Relaxed structures: amorphous SiO2/HfO2 with an oxide layer of 75% Gd and 25% P

Each slab has the added oxide between SiO2 below and HfO2 above. Learned potentials melted, quenched and relaxed it. DFT then relaxed only its middle, for up to 12 steps.

A slab (Gd6Hf24O110P2Si24), relaxed in r2SCAN:
166
Lattice="10.5 0 0 0 10.5 0 0 0 30" pbc="T T F"
O 1.109 0.936 5.431
O 3.78 10.468 5.352
O 9.047 0.356 5.642
O 6.567 9.819 5.611
O 8.426 7.992 5.769
Si 2.573 0.771 6.112
Si 8.095 9.594 6.143
Si 10.237 1.318 6.266
O 10.096 2.97 6.276
O 6.473 6.124 6.268
Si 5.128 10.182 6.276
O 3.135 2.263 6.45
O 8.878 5.301 6.515
Si 7.968 6.648 6.625
O 5.051 3.951 6.795
O 5.435 1.147 6.958
Si 4.541 2.48 7.246
Si 9.962 4.317 7.238
O 4.681 8.892 7.161
Si 5.628 5.337 7.419
O 0.673 5.413 7.518
O 2.347 10.496 7.547
O 10.433 0.871 7.821
O 8.275 9.634 7.756
O 2.32 7.533 7.936
O 4.578 6.407 8.026
O 7.896 7.128 8.194
Si 3.906 7.888 8.175
Si 0.96 6.769 8.412
O 10.276 7.886 8.399
O 6.603 4.826 8.617
Si 1.273 0.52 8.652
O 9.624 3.639 8.685
Si 8.754 8.41 8.708
O 4.354 2.448 8.853
O 1.846 1.84 9.378
O 4.096 8.374 9.719
Si 3.125 2.695 9.837
O 2.752 4.252 9.846
O 1.011 9.962 9.866
O 1.154 6.295 9.973
Si 7.195 5.058 10.108
Si 9.161 3.824 10.224
O 8.797 5.476 10.247
O 8.425 8.909 10.192
O 7.544 3.501 10.531
Si 2.14 5.354 10.861
O 6.342 6.023 11.083
O 3.7 2.172 11.241
O 10.101 3.064 11.214
Si 3.773 7.881 11.235
O 3.369 6.324 11.356
Si 1.148 9.625 11.445
O 2.488 8.758 11.75
Si 8.648 9.022 11.779
O 10.259 8.973 12.003
O 6.19 1.519 12.156
O 1.628 4.656 12.208
O 5.108 8.025 12.18
O 1.37 0.501 12.316
Si 6.385 6.993 12.395
O 8.106 10.469 12.389
Si 4.681 2.104 12.507
O 7.759 7.88 12.483
O 4.014 0.753 13.249
P 7.281 1.044 13.157
Gd 10.474 2.988 13.323
O 4.596 3.386 13.401
Si 2.385 0.786 13.548
O 8.187 2.197 13.548
O 6.32 6.138 13.749
O 2.007 2.26 14.088
Gd 2.768 4.499 14.055
O 6.601 0.517 14.417
O 0.624 4.439 14.773
O 2.325 10.305 14.796
O 4.409 7.955 15.169
O 6.816 3.982 15.29
Si 6.278 5.493 15.259
O 2.366 6.409 15.251
Gd 4.547 10.074 15.251
O 9.98 1.897 15.369
O 4.578 5.497 15.569
Hf 8.183 2.597 15.809
P 3.704 6.808 15.86
Gd 1.33 1.256 16.419
O 6.901 6.418 16.398
Gd 0.566 5.254 16.761
O 9.045 3.994 16.944
O 9.938 7.284 16.936
O 0.515 9.866 16.963
O 3.626 0.272 17.05
O 8.358 9.541 17.168
O 2.13 3.326 17.252
O 3.482 7.096 17.304
Si 9.859 8.857 17.31
O 7.723 1.738 17.514
Gd 8.085 6.569 18.159
Hf 8.483 0.306 18.779
O 10.004 1.752 18.804
O 1.843 5.529 18.769
Hf 8.689 3.424 18.907
Hf 3.094 3.498 18.936
O 9.787 5.194 18.919
O 4.561 1.93 18.99
O 4.619 8.694 18.997
O 9.684 8.868 19.009
Hf 3.515 10.474 18.96
O 4.31 5.199 19.138
O 7.126 4.632 19.181
O 2.075 1.327 19.316
Hf 3.184 7.065 19.326
O 2.119 9.002 19.411
O 6.92 10.205 19.856
O 7.672 2.041 20.046
O 6.89 7.097 19.986
Hf 0.605 5.323 20.446
Hf 5.817 1.686 20.509
Hf 0.583 1.864 20.505
O 1.841 3.579 20.497
Hf 5.774 5.318 20.453
Hf 0.476 8.602 20.541
Hf 5.852 8.677 20.512
O 1.803 6.967 20.8
O 9.819 3.505 20.894
O 4.569 0.023 20.954
O 10.136 0.033 20.963
O 4.949 3.487 21.036
O 4.532 7.001 21.002
O 9.831 6.977 21.016
O 0.562 1.749 22.621
O 5.815 1.749 22.626
O 0.566 5.245 22.619
O 5.815 5.251 22.627
O 0.565 8.746 22.621
O 5.818 8.746 22.625
O 3.29 1.752 22.823
O 8.536 1.75 22.814
O 3.288 5.253 22.821
O 8.538 5.253 22.814
O 3.287 8.754 22.823
O 8.54 8.75 22.815
Hf 4.404 0.002 23.114
Hf 9.653 0.002 23.102
Hf 4.404 3.503 23.111
Hf 9.652 3.501 23.101
Hf 4.402 7.004 23.113
Hf 9.654 7.001 23.102
Hf 7.069 1.749 24.209
Hf 1.816 1.75 24.207
Hf 1.816 5.249 24.207
Hf 7.071 5.251 24.208
Hf 1.815 8.75 24.208
Hf 7.072 8.748 24.209
O 0.523 0 24.576
O 2.963 0.002 24.638
O 5.777 0 24.583
O 8.219 0 24.63
O 0.523 3.501 24.575
O 2.964 3.501 24.635
O 5.776 3.503 24.584
O 8.217 3.501 24.627
O 0.522 7.001 24.576
O 2.962 7.001 24.636
O 5.776 7.005 24.583
O 8.219 6.999 24.631

A slab (Gd6Hf24O110P2Si24), relaxed in r2SCAN:
166
Lattice="10.5 0 0 0 10.5 0 0 0 30" pbc="T T F"
O 2.121 7.28 5.442
O 0.8 4.905 5.458
O 3.674 9.359 5.747
O 0.813 2.128 5.804
O 10.127 7.461 5.813
O 4.831 1.484 5.852
O 3.021 3.514 5.919
Si 0.868 6.426 6.026
O 6.137 9.443 6.083
Si 1.425 3.586 6.207
O 0.05 10.174 6.216
Si 4.831 10.38 6.326
Si 3.241 7.932 6.414
Si 4.372 2.923 6.607
O 5.405 4.219 6.592
O 4.287 6.705 6.598
O 6.742 6.724 6.835
Si 9.913 8.779 6.767
Si 0.687 0.964 6.953
O 8.355 8.876 6.997
Si 6.857 8.357 7.079
Si 5.452 5.758 7.205
O 1.055 6.288 7.644
O 2.126 0.716 7.696
O 1.073 3.748 7.782
O 2.691 8.242 7.931
O 4.603 10.493 7.918
O 10.264 1.556 8.177
O 4.023 2.496 8.15
O 0.096 8.623 8.229
Si 3.498 0.993 8.548
Si 1.317 7.613 8.534
O 6.269 8.581 8.565
O 5.309 5.519 8.812
Si 0.381 2.865 8.936
O 9.779 3.848 9.603
O 6.727 0.561 9.78
O 3.263 0.481 9.974
Si 6.436 9.452 10.006
O 1.414 2.294 10.067
O 5.725 3.013 10.114
Si 5.803 4.661 10.11
O 1.33 7.22 10.078
O 7.392 4.966 10.271
Si 6.688 1.857 10.746
Si 8.669 4.052 10.751
O 7.718 8.935 10.899
O 8.114 2.544 11.047
O 5.078 9.461 10.978
Si 3.602 10.134 11.274
O 4.862 5.077 11.389
Si 1.251 8.012 11.484
O 2.58 8.934 11.495
Si 1.944 2.115 11.618
O 10.434 8.986 11.552
O 2.667 3.566 11.8
O 9.286 4.784 12.039
Si 8.867 8.825 12.081
O 3.081 0.93 12.212
O 6.127 1.364 12.21
Si 3.877 4.351 12.468
O 0.717 1.864 12.584
O 1.234 6.95 12.676
O 8.792 7.338 12.692
Si 8.805 5.808 13.234
O 8.756 9.948 13.248
O 4.713 3.272 13.366
Si 5.557 1.94 13.597
O 3.368 5.394 13.593
O 7.307 5.496 13.7
Gd 0.704 0.348 14.072
O 2.323 9.198 14.127
Hf 1.51 5.94 14.329
O 4.915 0.651 14.413
O 9.966 5.592 14.39
O 4.555 7.919 14.364
O 6.711 2.349 14.671
Gd 5.588 5.961 14.83
Gd 7.967 0.464 15.038
P 3.274 8.419 14.981
O 9.692 1.635 15.128
O 2.487 1.246 15.305
O 1.419 4.309 15.471
O 2.515 7.207 15.623
Si 3.862 0.519 15.659
O 10.229 9.306 15.833
Gd 9.908 3.568 16.136
O 4.744 4.228 16.148
O 3.723 9.439 16.126
O 7.821 4.49 16.306
Gd 2.776 3.165 16.628
Hf 6.437 3.214 16.59
O 6.209 6.542 16.87
P 9.348 8.805 16.935
O 7.987 9.561 16.896
O 4.476 1.324 16.982
O 9.111 7.316 17.005
O 7.486 1.586 17.138
O 0.867 2.144 17.449
Hf 7.849 5.914 18.056
O 9.357 4.363 18.344
Gd 4.604 5.924 18.3
O 6.241 4.201 18.438
O 2.778 4.543 18.383
O 9.866 9.417 18.361
O 5.945 9.708 18.607
Hf 7.744 0.336 18.692
O 2.562 10.349 18.794
Hf 0.699 0.859 18.903
Hf 4.481 0.604 18.986
O 9.268 1.512 19.393
O 6.426 6.693 19.436
O 6.367 1.51 19.613
O 8.876 6.823 19.558
O 4.051 7.697 19.558
O 4.008 2.354 19.754
O 1.099 7.515 19.947
O 1.12 2.307 20.116
Hf 9.704 3.503 20.069
Hf 5.964 3.374 20.224
Hf 2.533 3.78 20.166
Hf 9.811 8.294 20.23
Hf 5.947 8.43 20.154
Hf 2.506 8.792 20.2
O 7.852 9.517 20.454
O 7.828 4.153 20.665
O 0.768 4.692 20.698
O 4.395 4.707 20.656
O 4.38 9.942 20.714
O 0.754 9.984 20.674
O 2.586 3.403 22.295
O 6.083 3.405 22.297
O 9.585 3.399 22.299
O 9.584 8.649 22.309
O 2.585 8.651 22.311
O 6.083 8.652 22.311
O 2.585 0.677 22.498
O 6.088 0.677 22.5
O 9.586 0.672 22.503
O 2.585 5.929 22.496
O 6.09 5.929 22.501
O 9.587 5.927 22.497
Hf 0.836 4.815 22.781
Hf 4.336 4.817 22.781
Hf 7.838 4.815 22.784
Hf 0.837 10.063 22.794
Hf 4.336 10.065 22.794
Hf 7.834 10.063 22.796
Hf 9.587 2.149 23.883
Hf 2.587 2.154 23.88
Hf 6.086 2.153 23.881
Hf 2.586 7.396 23.89
Hf 6.088 7.398 23.892
Hf 9.588 7.395 23.89
O 0.837 1.005 24.313
O 4.336 1.006 24.311
O 7.836 1.004 24.316
O 0.839 3.444 24.252
O 4.332 3.445 24.252
O 7.832 3.442 24.254
O 0.835 6.249 24.312
O 7.841 6.249 24.314
O 4.336 6.25 24.31
O 0.836 8.691 24.266
O 4.335 8.691 24.266
O 7.831 8.689 24.268

A slab (Gd6Hf24O110P2Si24), relaxed in r2SCAN:
166
Lattice="10.5 0 0 0 10.5 0 0 0 29" pbc="T T F"
O 8.537 1.519 5.003
O 7.627 9.33 5.04
O 7.318 6.586 5.105
O 9.685 7.836 5.236
O 0.241 3.421 5.346
O 8.149 4.062 5.278
O 1.026 5.926 5.51
Si 7.677 0.293 5.734
Si 9.214 2.897 5.663
O 5.529 4.662 5.65
Si 8.112 7.9 5.67
Si 7.079 5.138 5.84
O 2.837 4.144 5.898
Si 1.261 4.443 6.147
Si 0.442 7.311 6.088
O 6.146 0.677 6.168
O 1.574 8.473 6.354
Si 4.309 4.074 6.576
O 4.557 2.524 6.888
O 8.451 0.153 7.152
O 9.367 2.627 7.26
O 7.882 7.853 7.291
O 7.405 5.312 7.432
Si 5.653 1.527 7.487
O 10.353 6.924 7.539
O 3.285 7.091 7.652
Si 2.449 8.462 7.738
O 0.984 4.418 7.767
Si 8.473 1.536 8.02
O 4.376 4.827 8.011
O 7.002 2.208 8.09
O 3.362 9.729 8.086
Si 7.291 6.694 8.28
O 5.745 7.101 8.428
Si 4.351 6.326 8.586
O 5.28 0.613 8.735
O 1.455 8.404 9.008
Si 0.153 7.456 9.075
O 2.914 1.572 9.205
Si 3.829 0.225 9.269
Si 0.662 4.581 9.316
O 8.922 1.455 9.586
O 9.762 3.913 9.684
O 7.796 6.212 9.741
O 9.54 8.309 9.841
O 0.572 6.103 9.881
O 3.85 6.019 10.11
O 1.807 3.853 10.161
Si 2.695 2.562 10.466
Si 8.94 2.795 10.506
O 7.509 3.56 10.708
O 3.973 10.242 10.789
O 4.098 3.289 10.904
Si 7.45 5.199 10.972
Si 4.311 4.887 11.206
O 5.875 5.251 11.44
Si 9.454 8.954 11.363
O 10.402 10.307 11.353
O 1.931 1.649 11.549
O 7.947 9.107 11.862
O 9.533 2.543 11.985
Si 1.102 0.416 12.226
O 8.307 5.558 12.267
Si 3.791 9.755 12.344
O 4.435 8.289 12.414
O 10.095 7.936 12.465
O 3.599 5.156 12.639
O 2.159 9.764 12.578
O 1.138 3.8 13.175
Gd 0.576 6.169 13.218
Si 10.451 2.725 13.323
O 4.387 0.141 13.578
O 0.523 1.184 13.587
Hf 4.289 6.814 13.698
Gd 7.958 7.896 13.696
Gd 7.207 4.234 13.941
O 2.258 7.245 13.981
O 6.237 6.31 14.134
O 9.474 3.342 14.482
Gd 3.032 3.76 14.598
O 9.31 6.278 14.623
O 5.367 3.415 14.808
O 6.711 9.415 15.028
O 9.268 9.901 15.103
O 3.7 5.602 15.345
O 4.457 7.898 15.431
Hf 4.61 9.844 15.414
O 7.401 1.451 15.529
O 1.138 5.328 15.562
O 2.56 9.522 15.726
Si 7.824 10.395 15.761
Hf 9.686 4.816 15.873
Hf 2.3 7.226 16.038
Hf 0.644 10.064 15.962
O 7.636 4.621 16.058
O 1.27 1.594 16.198
O 3.61 2.196 16.261
Gd 5.62 5.87 16.479
Hf 5.883 2.345 16.553
O 0.51 8.129 16.596
O 5.297 0.399 16.988
P 2.393 1.952 17.189
O 7.973 10.03 17.362
O 5.258 3.979 17.686
O 3.342 6.922 17.709
O 6.479 7.322 17.717
O 2.068 3.286 17.864
O 9.852 4.361 17.935
O 0.162 10.344 17.865
O 2.647 0.894 18.243
O 6.992 2.214 18.33
O 9.237 6.76 18.369
Hf 9.342 8.836 18.372
P 9.199 5.35 18.924
Gd 6.312 0.118 19.123
O 7.765 5.074 19.371
Hf 6.05 3.597 19.469
Hf 1.235 3.836 19.622
Hf 6.65 7.228 19.606
O 7.785 8.877 19.629
Hf 1.321 10.472 19.614
Hf 3.332 7.126 19.657
O 2.459 8.874 19.684
O 2.391 5.358 19.871
O 0.523 1.936 20.029
O 5.222 5.615 20.025
O 5.115 8.506 19.959
O 10.345 9.125 20.043
O 5.139 1.962 20.09
O 10.198 5.203 20.077
O 1.234 0.152 21.721
O 6.48 0.161 21.698
O 1.235 3.645 21.72
O 6.482 3.65 21.699
O 1.233 7.15 21.723
O 6.48 7.154 21.702
O 9.207 0.149 21.905
O 3.951 0.153 21.901
O 9.207 3.647 21.907
O 3.953 3.652 21.903
O 3.951 7.154 21.9
O 9.208 7.15 21.91
Hf 5.07 1.903 22.182
Hf 10.325 1.898 22.202
Hf 5.069 5.403 22.183
Hf 10.322 5.398 22.205
Hf 5.068 8.905 22.181
Hf 10.323 8.901 22.204
Hf 2.49 0.151 23.303
Hf 7.731 0.152 23.287
Hf 2.489 3.649 23.302
Hf 7.73 3.648 23.288
Hf 2.49 7.151 23.302
Hf 7.731 7.151 23.289
O 1.194 1.902 23.679
O 3.639 1.9 23.72
O 6.438 1.907 23.659
O 8.88 1.897 23.721
O 1.193 5.4 23.679
O 3.637 5.402 23.717
O 6.437 5.405 23.656
O 8.877 5.398 23.72
O 1.194 8.902 23.679
O 3.638 8.901 23.718
O 6.438 8.91 23.652
O 8.878 8.901 23.722

A slab (Gd6Hf24O110P2Si24), relaxed in r2SCAN:
166
Lattice="10.5 0 0 0 10.5 0 0 0 29" pbc="T T F"
O 0.289 7.352 5.01
O 8.168 8.371 5.009
O 5.524 9.154 5.14
O 7.539 0.433 5.169
O 8.546 5.795 5.218
O 2.95 8.216 5.215
O 7.878 3.098 5.544
Si 9.219 7.242 5.543
Si 7.068 9.426 5.611
O 3.415 0.221 5.871
O 9.895 1.526 5.938
O 10.325 4.081 5.915
Si 1.636 7.568 5.937
Si 4.06 9.236 5.87
Si 8.265 1.59 6.046
Si 8.732 4.411 6.037
O 1.94 2.366 6.064
Si 0.412 2.685 6.48
O 2.099 6.208 6.71
Si 2.875 1.327 6.915
O 1.203 8.597 7.127
O 9.375 7.399 7.161
O 7.112 9.356 7.242
O 4.313 8.902 7.421
O 7.849 1.303 7.625
O 4.19 2.051 7.561
O 8.316 4.594 7.581
Si 10.303 8.498 7.924
O 9.588 9.929 7.874
O 1.874 0.763 8.105
O 0.317 2.795 8.109
O 5.764 4.244 8.11
O 3.12 4.274 8.135
Si 2.657 5.803 8.184
Si 8.041 10.284 8.21
Si 4.426 3.384 8.463
O 3.954 6.67 8.64
Si 7.235 4.547 8.791
Si 4.227 8.234 8.881
Si 1.098 1.81 9.119
O 1.408 5.867 9.168
O 10.496 8.074 9.468
O 7.573 3.244 9.722
O 5.581 8.443 9.721
O 7.313 5.817 9.805
O 3.006 8.747 9.835
O 7.674 9.998 9.757
O 1.906 2.925 9.931
O 4.438 2.98 10.064
Si 0.458 6.678 10.144
O 0.528 0.876 10.326
O 9.703 5.798 10.529
Si 6.776 8.956 10.638
Si 3.096 2.908 11.012
Si 7.733 3.17 11.305
Si 8.233 6.101 11.263
O 7.646 7.774 11.344
Si 2.522 8.395 11.347
O 1.459 7.09 11.405
Si 1.377 0.677 11.724
O 2.836 1.423 11.731
O 9.197 2.56 11.69
O 6.683 2.085 11.937
O 1.592 9.598 11.865
O 6.171 9.897 11.891
O 2.892 4.107 12.018
O 7.66 4.641 12.012
O 3.678 7.998 12.364
Si 6.813 0.688 12.724
O 9.054 6.446 12.774
O 8.422 0.255 12.863
O 0.444 1.169 12.975
Si 9.399 1.616 13
Gd 2.224 5.683 13.249
Gd 8.613 8.266 13.813
Gd 4.711 9.322 13.88
O 6.081 0.707 14.149
O 4.083 5.3 14.238
O 8.783 2.412 14.254
O 6.447 8.104 14.319
Gd 9.105 4.817 14.4
O 2.553 10.072 14.421
O 0.248 8.88 14.485
O 0.778 4.916 14.809
O 2.45 7.615 14.789
P 1.653 9.002 14.963
O 5.877 3.967 15.375
O 8.32 6.628 15.382
P 4.597 4.776 15.56
Gd 7.14 2.265 15.988
Hf 6.803 7.564 16.248
O 3.505 4.069 16.345
O 4.95 6.183 16.298
O 4.808 8.938 16.254
O 8.912 3.725 16.468
O 1.774 9.02 16.536
O 7.961 9.145 16.482
Hf 3.393 7.502 16.627
Gd 1.234 4.422 16.991
O 2.44 6.163 17.723
O 6.524 0.724 17.815
O 7.131 6.17 17.827
O 6.717 3.283 17.941
O 10.132 0.447 18.117
O 3.065 0.503 18.062
O 10.123 5.549 18.099
O 10.152 8.464 18.136
Hf 4.889 9.991 18.138
Hf 8.309 4.55 18.165
Hf 8.45 9.585 18.383
O 3.532 8.396 18.475
O 6.312 8.582 18.488
Hf 1.293 9.656 18.466
O 1.334 2.809 18.9
Hf 6.562 1.994 19.473
O 8.619 3.006 19.511
Hf 3.062 1.841 19.577
Hf 10.16 1.784 19.613
O 4.72 2.828 19.599
Hf 6.72 6.965 19.629
Hf 10.153 6.959 19.555
Hf 2.915 6.78 19.651
O 1.39 8.183 19.825
O 8.41 8.159 19.818
O 4.893 0.312 20.003
O 8.29 0.495 19.988
O 4.841 6.135 19.999
O 1.357 0.467 20.101
O 1.329 5.665 20.142
O 8.311 5.658 20.07
O 3.095 1.646 21.709
O 6.591 1.643 21.707
O 10.094 1.64 21.707
O 3.087 6.894 21.703
O 6.594 6.891 21.705
O 10.096 6.891 21.705
O 3.092 4.367 21.898
O 6.594 4.366 21.898
O 10.094 4.363 21.894
O 3.094 9.62 21.899
O 6.593 9.616 21.897
O 10.094 9.615 21.896
Hf 1.345 0.236 22.19
Hf 4.844 0.236 22.191
Hf 8.344 0.233 22.189
Hf 1.343 5.485 22.187
Hf 4.843 5.483 22.186
Hf 8.345 5.482 22.187
Hf 3.093 2.9 23.291
Hf 6.593 2.898 23.29
Hf 10.094 2.899 23.289
Hf 3.092 8.148 23.287
Hf 6.593 8.148 23.287
Hf 10.094 8.148 23.288
O 1.344 1.608 23.662
O 4.844 1.609 23.663
O 8.343 1.607 23.659
O 1.341 4.05 23.716
O 4.843 4.05 23.716
O 8.345 4.049 23.717
O 1.343 6.857 23.661
O 4.839 6.858 23.654
O 8.345 6.857 23.657
O 1.342 9.299 23.717
O 4.844 9.298 23.716
O 8.343 9.298 23.716

A slab (Gd6Hf24O110P2Si24), relaxed in r2SCAN:
166
Lattice="10.5 0 0 0 10.5 0 0 0 29" pbc="T T F"
O 8.62 4.161 5.014
O 5.714 4.137 5.207
O 0.747 5.16 5.172
O 2.702 7.331 5.3
O 5.277 7.773 5.486
O 3.892 2.138 5.634
O 7.341 6.293 5.623
Si 7.195 4.681 5.685
Si 10.064 4.243 5.834
O 3.81 9.864 5.811
O 3.202 4.806 5.923
Si 2.022 5.938 5.889
Si 4.367 3.67 6.057
Si 3.845 8.242 6.054
O 0.061 2.708 6.183
Si 6.628 7.547 6.34
O 7.486 8.92 6.272
O 9.301 0.423 6.452
Si 3.911 0.792 6.592
Si 8.727 9.537 7.104
O 7.202 4.192 7.223
O 9.757 8.275 7.186
Si 9.943 1.676 7.307
O 9.688 4.899 7.285
O 1.394 6.51 7.272
O 2.667 0.768 7.603
O 5.21 1.019 7.588
O 4.679 3.568 7.646
O 3.847 7.892 7.658
O 6.277 7.185 7.907
Si 0.535 7.675 7.992
Si 8.517 4.153 8.142
O 1.433 8.998 8.236
O 8.979 2.593 8.259
O 0.371 0.977 8.439
Si 1.675 0.043 8.64
Si 5.148 2.332 8.575
O 8.257 10.079 8.554
Si 4.896 7.31 8.765
O 4.18 5.916 9.277
O 6.488 2.683 9.412
O 8.325 5.049 9.442
O 0.128 7.185 9.496
O 4.005 2.099 9.674
O 2.209 3.99 9.934
O 4.853 8.198 10.056
O 2.126 0.177 10.15
Si 8.223 10.113 10.207
Si 3.148 5.308 10.346
O 8.157 1.135 10.666
Si 3.257 2.996 10.75
O 6.943 9.366 10.842
Si 7.193 2.394 10.874
O 2.169 6.447 10.997
Si 0.515 6.724 10.997
Si 8.534 5.061 11.052
O 9.45 9.472 11.065
O 10.118 5.433 11.348
Si 5.45 9.046 11.287
O 4.525 10.375 11.262
O 8.191 3.527 11.444
O 4.031 4.323 11.382
Si 2.957 0.23 11.518
O 7.58 6.065 11.812
O 2.999 1.888 11.948
O 6.007 2.158 11.919
O 0.421 7.824 12.23
O 5.244 8.156 12.63
Si 9.777 9.015 12.606
O 2.291 9.796 12.573
Gd 3.008 7.862 13.125
Hf 4.831 2.027 13.452
O 8.617 8.365 13.53
O 10.308 10.281 13.527
O 2.687 5.659 13.611
Gd 6.906 6.722 13.721
O 4.547 0.284 13.983
O 3.613 3.408 14.387
O 5.084 5.474 14.364
P 3.666 4.977 14.541
O 8.727 1.651 14.573
Si 10.217 0.885 14.736
O 6.357 2.285 14.722
O 0.816 2.016 14.907
O 3.24 8.223 15.211
O 7.065 10.365 15.23
P 7.399 1.353 15.319
O 8.435 6.058 15.277
Gd 4.804 9.643 15.809
O 6.409 7.829 15.899
Gd 8.664 8.567 15.871
O 3.108 5.112 15.983
O 10 0.052 16.145
Gd 2.18 2.906 16.324
O 0.108 7.401 16.424
O 3.28 0.867 16.46
O 7.486 1.67 16.806
Gd 2.252 7.083 16.772
Hf 9.478 5.727 16.858
O 0.939 4.968 17.59
Hf 6.17 6.732 17.603
O 8.479 4.338 17.833
O 8.272 7.079 17.797
O 5.247 5.05 17.919
O 4.523 7.914 17.886
O 1.197 1.77 18.074
O 1.429 9.688 18.095
O 8.409 9.671 18.066
Hf 10.237 0.434 18.158
O 5.131 10.455 18.205
Hf 3.023 0.747 18.349
Hf 7.038 0.804 18.593
O 3.714 2.553 18.582
O 2.237 7.033 19.049
O 8.891 1.658 19.094
O 6.414 2.447 19.382
Hf 4.898 3.899 19.476
Hf 1.261 5.316 19.502
O 6.527 7.542 19.476
Hf 8.276 3.586 19.601
Hf 8.479 8.275 19.581
Hf 5.02 8.905 19.581
O 10.236 7.234 19.675
Hf 1.271 8.592 19.74
O 10.102 9.831 20.034
O 3.094 4.741 20.126
O 3.153 9.796 20.054
O 6.737 9.956 20.146
O 10.037 4.558 20.161
O 6.705 4.763 20.19
O 1.372 3.417 21.761
O 4.87 3.423 21.759
O 8.379 3.417 21.761
O 1.375 8.667 21.769
O 4.874 8.671 21.767
O 8.383 8.666 21.77
O 1.371 0.695 21.964
O 4.872 0.697 21.959
O 8.375 0.693 21.963
O 1.373 5.945 21.962
O 4.875 5.949 21.954
O 8.375 5.946 21.959
Hf 3.124 4.835 22.243
Hf 6.624 4.836 22.242
Hf 10.124 4.832 22.247
Hf 3.121 10.083 22.252
Hf 6.622 10.084 22.251
Hf 10.124 10.081 22.255
Hf 1.372 2.172 23.349
Hf 4.871 2.172 23.343
Hf 8.373 2.17 23.347
Hf 4.876 7.419 23.349
Hf 1.375 7.418 23.354
Hf 8.377 7.417 23.352
O 3.121 3.467 23.718
O 6.621 3.466 23.713
O 10.122 3.466 23.723
O 3.123 8.715 23.725
O 6.626 8.715 23.723
O 10.127 8.713 23.732
O 3.123 1.027 23.774
O 6.62 1.026 23.771
O 10.121 1.024 23.777
O 3.128 6.272 23.771
O 6.625 6.273 23.77
O 10.124 6.271 23.775
